Relaxed structures from a DFT study of these cases:
- B in place of one Ni atom 0.1 Å below the Ni/Si-terminated NiSi(010) surface; axes b < a < c
- B in place of one Ni atom 1.6 Å below the Ni/Si-terminated NiSi(010) surface; axes b < a < c
- B in place of one Ni atom 3.3 Å below the Ni/Si-terminated NiSi(010) surface; axes b < a < c
- B in place of one Ni atom 5.0 Å below the Ni/Si-terminated NiSi(010) surface; axes b < a < c

They can include metastable forms, forms that only their symmetry keeps from distorting, and reference structures, such as a clean host or a free molecule. Many lattices were held, and may come from another functional. Learned potentials proposed many of the starting structures, and made any amorphous part.

A slab (1 B, 27 Ni and 28 Si atoms), relaxed in rev-vdW-DF2 with the first 16 atoms held:
56
Lattice="7.6088 0 0 -0.6272 7.5829 0 0 0 23.6" pbc="T T F"
Ni 6.301 1.15 5.5
Ni 0.941 2.583 5.5
Si 3.208 2.787 5.5
Si 6.317 3.427 5.5
Ni 2.183 4.942 5.5
Ni 4.431 6.374 5.5
Si 6.699 6.578 5.5
Si 2.199 7.218 5.5
Si 4.782 0.365 7.181
Si 0.283 1.005 7.181
Ni 2.55 1.209 7.181
Ni 4.799 2.641 7.181
Si 0.664 4.156 7.181
Si 3.774 4.796 7.181
Ni 6.041 5 7.181
Ni 0.681 6.433 7.181
Si 3.194 2.787 8.839
Si 6.319 3.413 8.835
Si 6.686 6.589 8.831
Si 2.207 7.21 8.837
Ni 6.288 1.14 8.868
Ni 0.928 2.572 8.881
Ni 2.176 4.935 8.864
Ni 4.42 6.366 8.877
Si 4.758 0.361 10.536
Si 0.28 0.983 10.526
Ni 2.556 1.201 10.531
Ni 4.793 2.644 10.519
Si 0.636 4.193 10.498
Si 3.766 4.768 10.532
Ni 6.037 5.006 10.5
Ni 0.684 6.451 10.517
Ni 0.945 2.622 12.113
Ni 6.277 1.147 12.168
Si 3.21 2.74 12.219
Si 6.285 3.44 12.208
Ni 2.169 4.922 12.196
Ni 4.419 6.356 12.187
Si 6.694 6.551 12.201
Si 2.203 7.19 12.234
Si 0.429 0.991 13.658
Ni 4.81 2.553 13.887
Si 0.546 4.184 13.853
Si 3.753 4.692 13.851
Ni 5.997 5.02 13.877
Si 4.884 0.255 14.007
Ni 2.655 1.127 13.964
Ni 0.602 6.476 13.974
B 6.439 1.488 14.803
Ni 0.737 2.507 15.324
Ni 2.08 4.815 15.366
Ni 4.348 6.106 15.511
Si 2.284 7.053 15.547
Si 6.383 7.074 15.497
Si 3.093 2.822 15.55
Si 6.196 3.422 15.652

A slab (1 B, 27 Ni and 28 Si atoms), relaxed in rev-vdW-DF2 with the first 16 atoms held:
56
Lattice="7.6088 0 0 -0.6272 7.5829 0 0 0 23.6" pbc="T T F"
Ni 6.301 1.15 5.5
Ni 0.941 2.583 5.5
Si 3.208 2.787 5.5
Si 6.317 3.427 5.5
Ni 2.183 4.942 5.5
Ni 4.431 6.374 5.5
Si 6.699 6.578 5.5
Si 2.199 7.218 5.5
Si 4.782 0.365 7.181
Si 0.283 1.005 7.181
Ni 2.55 1.209 7.181
Ni 4.799 2.641 7.181
Si 0.664 4.156 7.181
Si 3.774 4.796 7.181
Ni 6.041 5 7.181
Ni 0.681 6.433 7.181
Si 3.193 2.783 8.845
Si 6.323 3.41 8.827
Si 6.686 6.581 8.832
Ni 6.291 1.131 8.876
Ni 0.933 2.569 8.889
Ni 2.176 4.94 8.871
Ni 4.417 6.364 8.864
Si 2.199 7.221 8.851
Si 4.755 0.336 10.542
Si 0.282 0.969 10.531
Ni 4.813 2.633 10.497
Si 0.645 4.184 10.509
Si 3.787 4.795 10.534
Ni 6.04 5.011 10.497
Ni 0.677 6.448 10.531
Ni 2.558 1.195 10.573
Ni 0.955 2.581 12.1
Si 6.368 3.41 12.145
Ni 6.276 1.103 12.164
Si 3.233 2.788 12.171
Ni 2.195 4.948 12.173
Si 6.638 6.513 12.207
Ni 4.363 6.382 12.273
Si 2.138 7.265 12.296
Si 0.27 0.892 13.773
Ni 4.894 2.637 13.775
Si 0.763 4.096 13.837
Si 3.818 4.695 13.868
Ni 6.115 4.906 13.906
Ni 0.635 6.355 13.872
Si 4.467 0.402 13.985
B 2.315 0.558 14.343
Ni 1.133 2.316 15.176
Ni 6.212 1.057 15.325
Si 3.33 2.491 15.404
Si 6.621 3.266 15.449
Ni 4.368 6.267 15.375
Ni 2.278 4.604 15.468
Si 6.594 6.6 15.476
Si 2.204 6.849 15.843

A slab (1 B, 27 Ni and 28 Si atoms), relaxed in rev-vdW-DF2 with the first 16 atoms held:
56
Lattice="7.6088 0 0 -0.6272 7.5829 0 0 0 23.6" pbc="T T F"
Ni 6.301 1.15 5.5
Ni 0.941 2.583 5.5
Si 3.208 2.787 5.5
Si 6.317 3.427 5.5
Ni 2.183 4.942 5.5
Ni 4.431 6.374 5.5
Si 6.699 6.578 5.5
Si 2.199 7.218 5.5
Si 4.782 0.365 7.181
Si 0.283 1.005 7.181
Ni 2.55 1.209 7.181
Ni 4.799 2.641 7.181
Si 0.664 4.156 7.181
Si 3.774 4.796 7.181
Ni 6.041 5 7.181
Ni 0.681 6.433 7.181
Si 3.19 2.795 8.835
Si 6.316 3.414 8.839
Si 6.686 6.588 8.836
Si 2.217 7.207 8.838
Ni 6.29 1.14 8.862
Ni 0.927 2.567 8.865
Ni 2.174 4.936 8.867
Ni 4.424 6.364 8.877
Ni 2.553 1.193 10.512
Ni 4.782 2.646 10.505
Si 0.642 4.174 10.501
Ni 6.042 5.009 10.51
Ni 0.687 6.455 10.51
Si 4.811 0.376 10.552
Si 0.257 0.991 10.552
Si 3.77 4.792 10.55
Ni 0.934 2.567 12.139
Si 6.347 3.406 12.141
Si 3.175 2.693 12.213
Ni 2.153 4.943 12.161
Ni 4.418 6.384 12.201
Si 6.684 6.606 12.177
Ni 6.332 1.138 12.304
Si 2.177 7.268 12.271
Si 4.559 0.516 13.809
Ni 4.812 2.72 13.8
Si 0.638 4.125 13.834
Si 3.76 4.731 13.772
Ni 6.036 4.995 13.758
Ni 0.664 6.399 13.805
Si 0.769 1.136 14.004
Ni 6.339 1.201 15.122
Ni 4.349 6.387 15.185
Si 6.563 6.723 15.236
Ni 2.173 4.919 15.34
Si 6.29 3.469 15.508
Si 2.195 7.152 15.471
Ni 0.852 2.761 15.606
Si 3.317 3.011 15.656
B 2.206 1.363 15.752

A slab (1 B, 27 Ni and 28 Si atoms), relaxed in rev-vdW-DF2 with the first 16 atoms held:
56
Lattice="7.6088 0 0 -0.6272 7.5829 0 0 0 23.6" pbc="T T F"
Ni 6.301 1.15 5.5
Ni 0.941 2.583 5.5
Si 3.208 2.787 5.5
Si 6.317 3.427 5.5
Ni 2.183 4.942 5.5
Ni 4.431 6.374 5.5
Si 6.699 6.578 5.5
Si 2.199 7.218 5.5
Si 4.782 0.365 7.181
Si 0.283 1.005 7.181
Ni 2.55 1.209 7.181
Ni 4.799 2.641 7.181
Si 0.664 4.156 7.181
Si 3.774 4.796 7.181
Ni 6.041 5 7.181
Ni 0.681 6.433 7.181
Si 6.688 6.594 8.844
Si 2.228 7.171 8.802
Ni 6.281 1.156 8.881
Ni 0.92 2.574 8.859
Si 3.208 2.783 8.858
Si 6.281 3.427 8.868
Ni 2.178 4.918 8.87
Ni 4.438 6.345 8.864
Ni 2.559 1.165 10.427
Si 0.613 4.2 10.447
Si 4.749 0.364 10.504
Si 0.285 1.036 10.538
Si 3.763 4.787 10.547
Ni 0.67 6.472 10.533
Ni 4.752 2.66 10.627
Ni 6.033 5.02 10.551
Ni 6.275 1.133 12.181
Si 2.938 2.654 12.221
B 0.963 3.326 12.227
Si 6.434 3.406 12.221
Ni 2.176 5.009 12.187
Ni 4.399 6.388 12.174
Si 6.687 6.638 12.216
Si 2.18 7.29 12.223
Ni 4.731 2.655 13.743
Ni 6.021 5.04 13.829
Si 4.774 0.349 13.894
Si 0.279 1.086 13.877
Si 3.767 4.816 13.862
Ni 0.663 6.506 13.899
Ni 2.567 1.15 14.035
Si 0.601 4.245 14.002
Ni 6.246 1.155 15.402
Ni 0.861 2.593 15.468
Si 3.164 2.865 15.482
Si 6.285 3.443 15.501
Ni 2.191 4.908 15.462
Ni 4.428 6.327 15.452
Si 6.65 6.678 15.532
Si 2.308 7.138 15.624

A slab (1 B, 27 Ni and 28 Si atoms), relaxed in rev-vdW-DF2 with the first 16 atoms held:
56
Lattice="7.6088 0 0 -0.6272 7.5829 0 0 0 23.6" pbc="T T F"
Ni 6.301 1.15 5.5
Ni 0.941 2.583 5.5
Si 3.208 2.787 5.5
Si 6.317 3.427 5.5
Ni 2.183 4.942 5.5
Ni 4.431 6.374 5.5
Si 6.699 6.578 5.5
Si 2.199 7.218 5.5
Si 4.782 0.365 7.181
Si 0.283 1.005 7.181
Ni 2.55 1.209 7.181
Ni 4.799 2.641 7.181
Si 0.664 4.156 7.181
Si 3.774 4.796 7.181
Ni 6.041 5 7.181
Ni 0.681 6.433 7.181
Si 3.192 2.793 8.828
Si 6.322 3.41 8.821
Ni 4.433 6.354 8.843
Si 6.706 6.592 8.847
Si 2.212 7.182 8.819
Ni 6.306 1.141 8.868
Ni 0.927 2.587 8.917
Ni 2.157 4.915 8.873
Si 4.762 0.353 10.482
Si 0.313 1.04 10.548
Ni 2.575 1.2 10.481
Ni 4.784 2.633 10.513
Si 3.787 4.753 10.501
Ni 6.043 5.006 10.469
Ni 0.691 6.43 10.53
Si 0.673 4.097 10.652
Ni 6.289 1.12 12.133
Si 6.373 3.373 12.102
Ni 4.435 6.355 12.139
Si 3.062 2.749 12.201
Ni 2.2 4.946 12.155
Si 6.683 6.573 12.166
Si 2.228 7.245 12.172
Si 0.377 1.066 13.67
Si 0.66 4.18 13.731
Ni 4.845 2.656 13.795
Si 3.797 4.795 13.799
Ni 6.075 4.934 13.811
Ni 0.685 6.464 13.802
Si 4.828 0.323 13.878
Ni 2.647 1.156 13.896
B 6.688 3.184 14.953
Ni 0.943 2.579 15.215
Ni 6.377 1.215 15.262
Ni 2.125 4.914 15.297
Si 6.716 6.748 15.403
Si 3.163 2.852 15.472
Ni 4.519 6.228 15.466
Si 2.366 7.128 15.493
Si 5.207 4.008 16.046

A slab (1 B, 27 Ni and 28 Si atoms), relaxed in rev-vdW-DF2 with the first 16 atoms held:
56
Lattice="7.6088 0 0 -0.6272 7.5829 0 0 0 23.6" pbc="T T F"
Ni 6.301 1.15 5.5
Ni 0.941 2.583 5.5
Si 3.208 2.787 5.5
Si 6.317 3.427 5.5
Ni 2.183 4.942 5.5
Ni 4.431 6.374 5.5
Si 6.699 6.578 5.5
Si 2.199 7.218 5.5
Si 4.782 0.365 7.181
Si 0.283 1.005 7.181
Ni 2.55 1.209 7.181
Ni 4.799 2.641 7.181
Si 0.664 4.156 7.181
Si 3.774 4.796 7.181
Ni 6.041 5 7.181
Ni 0.681 6.433 7.181
Ni 0.933 2.58 8.821
Si 3.214 2.754 8.849
Si 6.325 3.415 8.83
Si 6.682 6.574 8.842
Si 2.218 7.162 8.769
Ni 6.303 1.127 8.928
Ni 2.174 4.893 8.9
Ni 4.42 6.356 8.894
Si 4.627 0.4 10.525
B 2.468 0.51 10.527
Si 0.426 1.04 10.538
Ni 4.814 2.661 10.534
Si 0.631 4.091 10.539
Si 3.792 4.734 10.529
Ni 6.063 4.988 10.525
Ni 0.653 6.377 10.528
Ni 6.303 1.13 12.122
Ni 4.422 6.354 12.149
Si 3.208 2.753 12.22
Si 6.317 3.424 12.237
Ni 2.172 4.901 12.161
Si 6.683 6.568 12.213
Ni 0.926 2.6 12.276
Si 2.216 7.169 12.291
Si 4.806 0.35 13.865
Si 0.277 0.996 13.87
Ni 2.569 1.19 13.904
Ni 4.79 2.63 13.881
Si 0.651 4.205 13.915
Si 3.774 4.798 13.876
Ni 6.033 5.002 13.892
Ni 0.667 6.456 13.891
Ni 6.278 1.115 15.429
Ni 0.91 2.561 15.401
Ni 2.171 4.926 15.443
Ni 4.405 6.349 15.434
Si 3.168 2.861 15.518
Si 6.377 3.385 15.513
Si 6.66 6.638 15.54
Si 2.283 7.199 15.566
